Relaxed structures from a DFT study of these cases:
- interstitial Cl in OsAl (Pm-3m)
- Cl on Al's site in OsAl (Pm-3m)
- Cl on Os's site in OsAl (Pm-3m)

They can include metastable forms and reference structures, such as a clean host or a free molecule. Learned potentials proposed many of the starting structures, and made any amorphous part.

A periodic cell (Al108ClOs108), relaxed in r2SCAN:
217
Lattice="8.9941 8.9941 8.9941 -8.9941 8.9941 -8.9941 -8.9941 -8.9941 8.9941" pbc="T T T"
Al -5.963 5.963 -5.953
Al -8.994 5.983 -5.926
Al -5.983 8.994 -5.926
Os -10.494 4.482 -4.476
Os -7.494 4.482 -4.476
Os -4.482 7.494 -4.476
Os -4.482 10.494 -4.476
Os -7.443 7.443 -4.427
Al -8.994 2.989 -2.985
Al -8.994 5.976 -2.963
Al -5.971 5.971 -2.968
Al -5.976 8.994 -2.963
Al -2.989 8.994 -2.985
Os -10.496 4.484 -1.483
Os -7.492 4.484 -1.483
Os -4.503 4.503 -1.497
Os -7.479 7.479 -1.475
Os -4.484 7.492 -1.483
Os -4.484 10.496 -1.483
Al -12.001 0 0.005
Al -8.994 0 0.006
Al -5.987 0 0.005
Al -12.001 2.986 0.008
Al -8.994 2.987 0.006
Al -5.988 2.986 0.008
Al -3.031 3.031 -0.043
Al -8.994 5.989 0.008
Al -5.992 5.992 0.012
Al -2.986 5.988 0.008
Al 0 5.987 0.005
Al -5.989 8.994 0.008
Al -2.987 8.994 0.006
Al 0 8.994 0.006
Al -2.986 12.001 0.008
Al 0 12.001 0.005
Os -13.518 -1.493 1.499
Os -10.499 -1.495 1.499
Os -7.489 -1.495 1.499
Os -4.47 -1.493 1.499
Cl 0 0 1.499
Os -13.518 1.493 1.499
Os -10.499 1.495 1.499
Os -7.489 1.495 1.499
Os -4.47 1.493 1.499
Os -1.603 1.603 1.499
Os -10.494 4.487 1.499
Os -7.494 4.487 1.499
Os -4.502 4.502 1.499
Os -1.493 4.47 1.499
Os 1.493 4.47 1.499
Os -7.494 7.494 1.499
Os -4.487 7.494 1.499
Os -1.495 7.489 1.499
Os 1.495 7.489 1.499
Os -4.487 10.494 1.499
Os -1.495 10.499 1.499
Os 1.495 10.499 1.499
Os -1.493 13.518 1.499
Os 1.493 13.518 1.499
Al -12.001 -2.986 2.99
Al -8.994 -2.987 2.992
Al -5.988 -2.986 2.99
Al -3.031 -3.031 3.041
Al -12.001 0 2.993
Al -8.994 0 2.992
Al -5.987 0 2.993
Al -12.001 2.986 2.99
Al -8.994 2.987 2.992
Al -5.988 2.986 2.99
Al -3.031 3.031 3.041
Al 3.031 3.031 3.041
Al -8.994 5.989 2.99
Al -5.992 5.992 2.986
Al -2.986 5.988 2.99
Al 0 5.987 2.993
Al 2.986 5.988 2.99
Al -5.989 8.994 2.99
Al -2.987 8.994 2.992
Al 0 8.994 2.992
Al 2.987 8.994 2.992
Al -2.986 12.001 2.99
Al 0 12.001 2.993
Al 2.986 12.001 2.99
Al -3.011 0 3.068
Al 0 3.011 3.068
Al 0 0 3.609
Os -10.495 -1.494 4.494
Os -7.493 -1.494 4.494
Os -4.512 -1.5 4.518
Os -10.495 1.494 4.494
Os -7.493 1.494 4.494
Os -4.512 1.5 4.518
Os -10.496 4.484 4.481
Os -7.492 4.484 4.481
Os -4.503 4.503 4.495
Os -1.5 4.512 4.518
Os 1.5 4.512 4.518
Os -7.479 7.479 4.473
Os -4.484 7.492 4.481
Os -1.494 7.493 4.494
Os 1.494 7.493 4.494
Os -4.484 10.496 4.481
Os -1.494 10.495 4.494
Os 1.494 10.495 4.494
Os -1.551 -1.551 4.567
Os -1.551 1.551 4.567
Os 1.551 1.551 4.567
Al -11.99 -2.996 5.996
Al -8.994 -2.989 5.983
Al -5.999 -2.996 5.996
Al -3.023 -3.023 6.026
Al -8.994 0 5.996
Al -6.005 0 6.009
Al -3.019 0 6.032
Al -11.99 2.996 5.996
Al -8.994 2.989 5.983
Al -5.999 2.996 5.996
Al -3.023 3.023 6.026
Al 0 3.019 6.032
Al 3.023 3.023 6.026
Al -8.994 5.976 5.961
Al -5.971 5.971 5.966
Al -2.996 5.999 5.996
Al 0 6.005 6.009
Al 2.996 5.999 5.996
Al -5.976 8.994 5.961
Al -2.989 8.994 5.983
Al 0 8.994 5.996
Al 2.989 8.994 5.983
Al -2.996 11.99 5.996
Al 2.996 11.99 5.996
Al 0 0 6.126
Os -7.443 7.443 7.425
Os -10.494 -4.482 7.474
Os -7.494 -4.482 7.474
Os -4.491 -4.491 7.497
Os -10.488 -1.501 7.498
Os -7.5 -1.501 7.498
Os -4.51 -1.502 7.511
Os -1.515 -1.515 7.519
Os -10.488 1.501 7.498
Os -7.5 1.501 7.498
Os -4.51 1.502 7.511
Os -1.515 1.515 7.519
Os 1.515 1.515 7.519
Os -10.494 4.482 7.474
Os -7.494 4.482 7.474
Os -4.491 4.491 7.497
Os -1.502 4.51 7.511
Os 1.502 4.51 7.511
Os 4.491 4.491 7.497
Os -4.482 7.494 7.474
Os -1.501 7.5 7.498
Os 1.501 7.5 7.498
Os 4.482 7.494 7.474
Os -4.482 10.494 7.474
Os -1.501 10.488 7.498
Os 1.501 10.488 7.498
Os 4.482 10.494 7.474
Al -8.994 -5.983 8.924
Al -8.994 5.983 8.924
Al -5.983 8.994 8.924
Al 5.983 8.994 8.924
Al -5.963 -5.963 8.951
Al -6.009 -3.006 9.002
Al -3.002 -3.002 9.006
Al -6.007 0 9
Al -3.006 0 9.002
Al 0 0 8.997
Al -6.009 3.006 9.002
Al -3.002 3.002 9.006
Al 0 3.006 9.002
Al 3.002 3.002 9.006
Al -5.963 5.963 8.951
Al -3.006 6.009 9.002
Al 0 6.007 9
Al 3.006 6.009 9.002
Al 5.963 5.963 8.951
Os -7.391 -7.391 10.493
Os -4.493 -4.493 10.493
Os -4.507 -1.5 10.493
Os -1.5 -1.5 10.493
Os -4.507 1.5 10.493
Os -1.5 1.5 10.493
Os 1.5 1.5 10.493
Os -4.493 4.493 10.493
Os -1.5 4.507 10.493
Os 1.5 4.507 10.493
Os 4.493 4.493 10.493
Os -7.391 7.391 10.493
Os 7.391 7.391 10.493
Al -3.002 -3.002 11.98
Al -3.006 0 11.984
Al 0 0 11.989
Al -3.002 3.002 11.98
Al 0 3.006 11.984
Al 3.002 3.002 11.98
Os -4.491 -4.491 13.489
Os -4.51 -1.502 13.475
Os -1.515 -1.515 13.467
Os -4.51 1.502 13.475
Os -1.515 1.515 13.467
Os 1.515 1.515 13.467
Os -4.491 4.491 13.489
Os -1.502 4.51 13.475
Os 1.502 4.51 13.475
Os 4.491 4.491 13.489
Al 0 0 14.86
Al -3.023 -3.023 14.961
Al -3.019 0 14.955
Al -3.023 3.023 14.961
Al 0 3.019 14.955
Al 3.023 3.023 14.961
Os -1.551 -1.551 16.419
Os -1.551 1.551 16.419
Os 1.551 1.551 16.419
Al 0 0 17.377

A periodic cell (Al107ClOs108), relaxed in r2SCAN:
216
Lattice="8.9941 8.9941 8.9941 -8.9941 8.9941 -8.9941 -8.9941 -8.9941 8.9941" pbc="T T T"
Os -7.507 10.458 -7.507
Al -8.994 5.983 -5.982
Al -8.994 8.953 -5.951
Al -5.995 8.982 -5.995
Os -10.498 4.492 -4.493
Os -7.49 4.492 -4.493
Os -10.501 7.482 -4.483
Os -7.487 7.482 -4.483
Os -4.497 7.494 -4.497
Os -7.491 10.496 -4.512
Os -4.498 10.492 -4.498
Os -4.494 13.491 -4.494
Al -11.996 2.995 -2.993
Al -8.994 2.997 -2.995
Al -5.992 2.995 -2.993
Al -3.003 3.008 -3.003
Al -8.994 5.987 -2.993
Al -5.991 5.991 -2.991
Al -3.004 6.003 -3.004
Al -5.998 8.999 -3
Al -2.998 8.996 -2.998
Al -2.999 11.988 -2.999
Al -2.994 14.99 -2.994
Os -10.495 1.498 -1.499
Os -7.494 1.498 -1.499
Os -10.495 4.494 -1.495
Os -7.493 4.494 -1.495
Os -4.497 4.499 -1.496
Os -1.512 4.515 -1.512
Os -10.491 7.495 -1.502
Os -7.497 7.495 -1.502
Os -4.499 7.5 -1.499
Os -1.501 7.5 -1.501
Os -4.5 10.493 -1.499
Os -1.5 10.496 -1.5
Os -1.501 13.487 -1.501
Os -1.503 16.458 -1.503
Al -11.999 0.006 0
Al -8.994 0.001 0
Al -5.99 0.006 0
Cl 0 0.46 0
Al -11.998 2.99 0
Al -8.994 2.993 0
Al -5.99 2.99 0
Al -2.992 3.006 0
Al 0 3.148 0
Al -8.994 5.997 0
Al -5.998 6 0
Al -3.001 6.005 0
Al 0 6.005 0
Al -6 8.994 0
Al -2.997 8.997 0
Al 0 8.995 0
Al -3.001 11.992 0
Al 0 11.991 0
Al 0 14.983 0
Os -13.506 1.502 1.503
Os -10.495 1.498 1.499
Os -7.494 1.498 1.499
Os -4.482 1.502 1.503
Os -1.487 1.464 1.487
Os -10.495 4.494 1.495
Os -7.493 4.494 1.495
Os -4.497 4.499 1.496
Os -1.512 4.515 1.512
Os 1.512 4.515 1.512
Os -10.491 7.495 1.502
Os -7.497 7.495 1.502
Os -4.499 7.5 1.499
Os -1.501 7.5 1.501
Os 1.501 7.5 1.501
Os -4.5 10.493 1.499
Os -1.5 10.496 1.5
Os 1.5 10.496 1.5
Os -1.501 13.487 1.501
Os 1.501 13.487 1.501
Os -1.503 16.458 1.503
Os 1.503 16.458 1.503
Al -11.986 -3.003 3.003
Al -8.994 -2.994 2.996
Al -6.003 -3.003 3.003
Al -11.994 0.005 2.996
Al -8.994 0 2.994
Al -5.994 0.005 2.996
Al -2.999 -0.012 2.999
Al -11.996 2.995 2.993
Al -8.994 2.997 2.995
Al -5.992 2.995 2.993
Al -3.003 3.008 3.003
Al 0 3.006 2.992
Al 3.003 3.008 3.003
Al -8.994 5.987 2.993
Al -5.991 5.991 2.991
Al -3.004 6.003 3.004
Al 0 6.005 3.001
Al 3.004 6.003 3.004
Al -5.998 8.999 3
Al -2.998 8.996 2.998
Al 0 8.997 2.997
Al 2.998 8.996 2.998
Al -2.999 11.988 2.999
Al 0 11.992 3.001
Al 2.999 11.988 2.999
Al -2.994 14.99 2.994
Al 2.994 14.99 2.994
Os -10.49 -4.495 4.497
Os -7.498 -4.495 4.497
Os -10.493 -1.494 4.495
Os -7.495 -1.494 4.495
Os -4.497 -1.5 4.497
Os -10.493 1.499 4.494
Os -7.495 1.499 4.494
Os -4.496 1.498 4.496
Os -1.503 1.502 4.482
Os -10.498 4.492 4.493
Os -7.49 4.492 4.493
Os -4.5 4.497 4.5
Os -1.496 4.499 4.497
Os 1.496 4.499 4.497
Os -10.501 7.482 4.483
Os -7.487 7.482 4.483
Os -4.497 7.494 4.497
Os -1.499 7.5 4.499
Os 1.499 7.5 4.499
Os 4.497 7.494 4.497
Os -7.491 10.496 4.512
Os -4.498 10.492 4.498
Os -1.499 10.493 4.5
Os 1.499 10.493 4.5
Os 4.498 10.492 4.498
Os -4.494 13.491 4.494
Os 4.494 13.491 4.494
Al -8.994 -5.988 6.002
Al -5.991 -5.986 5.991
Al -8.994 -2.989 5.993
Al -5.99 -2.991 5.99
Al -3.003 -3.003 6.003
Al -8.994 0.003 5.997
Al -5.996 0.002 5.996
Al -2.996 0.005 5.994
Al 0 0.006 5.99
Al -8.994 2.998 5.993
Al -5.995 2.994 5.995
Al -2.993 2.995 5.992
Al 0 2.99 5.99
Al 2.993 2.995 5.992
Al -8.994 5.983 5.982
Al -6 5.996 6
Al -2.991 5.991 5.991
Al 0 6 5.998
Al 2.991 5.991 5.991
Al -8.994 8.953 5.951
Al -5.995 8.982 5.995
Al -3 8.999 5.998
Al 0 8.994 6
Al 3 8.999 5.998
Al 5.995 8.982 5.995
Os -7.482 -4.479 7.482
Os -4.497 -4.495 7.498
Os -7.494 -1.494 7.494
Os -4.495 -1.494 7.495
Os -7.494 1.502 7.494
Os -4.494 1.499 7.495
Os -1.499 1.498 7.494
Os 1.499 1.498 7.494
Os -7.494 4.493 7.494
Os -4.493 4.492 7.49
Os -1.495 4.494 7.493
Os 1.495 4.494 7.493
Os 4.493 4.492 7.49
Os -7.491 7.464 7.491
Os -4.483 7.482 7.487
Os -1.502 7.495 7.497
Os 1.502 7.495 7.497
Os 4.483 7.482 7.487
Os -7.507 10.458 7.507
Os -4.512 10.496 7.491
Os 4.512 10.496 7.491
Os 7.507 10.458 7.507
Al -6.002 -5.988 8.994
Al -5.993 -2.989 8.994
Al -2.996 -2.994 8.994
Al -5.997 0.003 8.994
Al -2.994 0 8.994
Al 0 0.001 8.994
Al -5.993 2.998 8.994
Al -2.995 2.997 8.994
Al 0 2.993 8.994
Al 2.995 2.997 8.994
Al -5.982 5.983 8.994
Al -2.993 5.987 8.994
Al 0 5.997 8.994
Al 2.993 5.987 8.994
Al 5.982 5.983 8.994
Al -5.951 8.953 8.994
Al 5.951 8.953 8.994
Os -4.497 -4.495 10.49
Os -4.495 -1.494 10.493
Os -4.494 1.499 10.493
Os -1.499 1.498 10.495
Os 1.499 1.498 10.495
Os -4.493 4.492 10.498
Os -1.495 4.494 10.495
Os 1.495 4.494 10.495
Os 4.493 4.492 10.498
Os -4.483 7.482 10.501
Os -1.502 7.495 10.491
Os 1.502 7.495 10.491
Os 4.483 7.482 10.501
Al -3.003 -3.003 11.986
Al -2.996 0.005 11.994
Al 0 0.006 11.999
Al -2.993 2.995 11.996
Al 0 2.99 11.998
Al 2.993 2.995 11.996
Os -1.503 1.502 13.506

A periodic cell (Al108ClOs107), relaxed in r2SCAN:
216
Lattice="8.9941 8.9941 8.9941 -8.9941 8.9941 -8.9941 -8.9941 -8.9941 8.9941" pbc="T T T"
Al -5.972 5.977 -5.972
Al -5.903 8.872 -5.903
Os -4.487 4.488 -4.487
Os -7.503 7.492 -4.516
Os -4.455 7.459 -4.455
Os -4.492 10.482 -4.492
Al -8.99 5.991 -3.001
Al -6.008 5.991 -3
Al -2.984 5.988 -2.984
Al -5.994 8.98 -3
Al -2.981 8.994 -2.981
Al -2.981 11.98 -2.981
Os -7.499 1.499 -1.499
Os -1.487 1.492 -1.487
Os -10.492 4.495 -1.502
Os -7.499 4.493 -1.498
Os -4.503 4.496 -1.503
Os -1.511 4.514 -1.511
Os -7.497 7.491 -1.502
Os -4.499 7.492 -1.497
Os -1.489 7.49 -1.489
Os -4.495 10.491 -1.497
Os -1.488 10.488 -1.488
Os -1.491 13.488 -1.491
Al -0.056 3.035 -0.056
Al -12.005 0.009 0.009
Al -9.004 0.014 0.014
Al -5.998 0.008 0.008
Al -11.994 3 -0.014
Al -9.001 2.989 0.006
Al -5.998 2.995 0.002
Al -3.011 3.008 -0.02
Al -8.996 5.996 -0.003
Al -5.999 5.995 -0.003
Al -3.003 5.994 0.004
Al 0.009 5.983 0.009
Al -6.005 9.001 -0.007
Al -2.998 8.991 -0.002
Al 0.014 8.984 0.014
Al -2.997 11.989 -0.001
Al 0.008 11.99 0.008
Al -0.004 14.982 -0.004
Os -7.499 -1.499 1.499
Os -1.487 -1.487 1.492
Os -13.498 1.527 1.527
Os -10.518 1.507 1.507
Os -7.496 1.502 1.502
Os -4.499 1.504 1.504
Os -1.545 1.508 1.508
Os -10.491 4.5 1.497
Os -7.497 4.5 1.498
Os -4.508 4.498 1.498
Os -1.503 4.478 1.491
Os 1.527 4.491 1.527
Os -7.495 7.495 1.495
Os -4.501 7.496 1.495
Os -1.503 7.492 1.497
Os 1.507 7.47 1.507
Os -4.494 10.492 1.497
Os -1.499 10.489 1.499
Os 1.502 10.493 1.502
Os -1.501 13.484 1.498
Os 1.504 13.489 1.504
Os 1.508 16.443 1.508
Cl 1.817 1.817 1.817
Al -0.056 -0.056 3.035
Al -11.994 -0.014 3
Al -9.001 0.006 2.989
Al -5.998 0.002 2.995
Al -3.011 -0.02 3.008
Al -11.983 3.022 3.022
Al -8.998 2.996 2.996
Al -5.999 3.001 3.001
Al -3.017 3.022 3.022
Al -8.995 5.997 2.995
Al -5.999 5.996 2.995
Al -3.003 5.994 2.987
Al -0.014 5.994 3
Al 3.022 6.005 3.022
Al -5.999 8.996 2.996
Al -2.999 8.991 2.995
Al 0.006 8.987 2.989
Al 2.996 8.99 2.996
Al -2.998 11.989 2.995
Al 0.002 11.99 2.995
Al 3.001 11.989 3.001
Al -0.02 14.977 3.008
Al -0.122 3.091 3.091
Al 3.172 3.172 3.172
Os -4.487 -4.487 4.488
Os -10.492 -1.502 4.495
Os -7.499 -1.498 4.493
Os -4.503 -1.503 4.496
Os -1.511 -1.511 4.514
Os -10.491 1.497 4.5
Os -7.497 1.498 4.5
Os -4.508 1.498 4.498
Os -1.503 1.491 4.478
Os 1.527 1.527 4.491
Os -10.487 4.507 4.507
Os -7.498 4.5 4.5
Os -4.506 4.507 4.507
Os -1.535 4.539 4.539
Os 1.488 4.502 4.502
Os -7.496 7.493 4.489
Os -4.498 7.491 4.491
Os -1.502 7.497 4.495
Os 1.497 7.497 4.5
Os 4.507 7.501 4.507
Os -4.496 10.492 4.486
Os -1.498 10.489 4.493
Os 1.498 10.491 4.5
Os 4.5 10.49 4.5
Os -1.503 13.485 4.496
Os 1.498 13.481 4.498
Os 4.574 4.574 4.574
Al -5.972 -5.972 5.977
Al -8.99 -3.001 5.991
Al -6.008 -3 5.991
Al -2.984 -2.984 5.988
Al -8.996 -0.003 5.996
Al -5.999 -0.003 5.995
Al -3.003 0.004 5.994
Al 0.009 0.009 5.983
Al -8.995 2.995 5.997
Al -5.999 2.995 5.996
Al -3.003 2.987 5.994
Al -0.014 3 5.994
Al 3.022 3.022 6.005
Al -8.987 6.004 6.004
Al -6.008 6.004 6.004
Al -3.006 6.01 6.01
Al 0 6.013 6.013
Al 2.986 6.013 6.013
Al 6.035 6.035 6.035
Al -5.987 8.974 5.983
Al -3.001 8.998 5.991
Al -0.003 8.992 5.996
Al 2.995 8.993 5.997
Al 6.004 9.001 6.004
Al -3 11.981 5.991
Al -0.003 11.989 5.995
Al 2.995 11.989 5.996
Al 6.004 11.981 6.004
Os -7.503 -4.516 7.492
Os -4.455 -4.455 7.459
Os -7.497 -1.502 7.491
Os -4.499 -1.497 7.492
Os -1.489 -1.489 7.49
Os -7.495 1.495 7.495
Os -4.501 1.495 7.496
Os -1.503 1.497 7.492
Os 1.507 1.507 7.47
Os -7.496 4.489 7.493
Os -4.498 4.491 7.491
Os -1.502 4.495 7.497
Os 1.497 4.5 7.497
Os 4.507 4.507 7.501
Os -7.502 7.507 7.507
Os -4.48 7.484 7.484
Os -1.504 7.506 7.506
Os 1.494 7.506 7.506
Os 4.494 7.503 7.503
Os 7.504 7.504 7.504
Os -4.516 10.485 7.492
Os -1.502 10.491 7.491
Os 4.489 10.492 7.493
Al -5.903 -5.903 8.872
Al -5.96 8.938 8.938
Al -5.994 -3 8.98
Al -2.981 -2.981 8.994
Al -6.005 -0.007 9.001
Al -2.998 -0.002 8.991
Al 0.014 0.014 8.984
Al -5.999 2.996 8.996
Al -2.999 2.995 8.991
Al 0.006 2.989 8.987
Al 2.996 2.996 8.99
Al -5.987 5.983 8.974
Al -3.001 5.991 8.998
Al -0.003 5.996 8.992
Al 2.995 5.997 8.993
Al 6.004 6.004 9.001
Al 5.988 8.99 8.99
Al 8.988 8.988 8.988
Os -4.492 -4.492 10.482
Os -4.495 -1.497 10.491
Os -1.488 -1.488 10.488
Os -4.494 1.497 10.492
Os -1.499 1.499 10.489
Os 1.502 1.502 10.493
Os -4.496 4.486 10.492
Os -1.498 4.493 10.489
Os 1.498 4.5 10.491
Os 4.5 4.5 10.49
Os -4.516 7.492 10.485
Os -1.502 7.491 10.491
Os 4.489 7.493 10.492
Al -2.981 -2.981 11.98
Al -2.997 -0.001 11.989
Al 0.008 0.008 11.99
Al -2.998 2.995 11.989
Al 0.002 2.995 11.99
Al 3.001 3.001 11.989
Al -3 5.991 11.981
Al -0.003 5.995 11.989
Al 2.995 5.996 11.989
Al 6.004 6.004 11.981
Os -1.491 -1.491 13.488
Os -1.501 1.498 13.484
Os 1.504 1.504 13.489
Os -1.503 4.496 13.485
Os 1.498 4.498 13.481
Al -0.004 -0.004 14.982
Al -0.02 3.008 14.977
Os 1.508 1.508 16.443
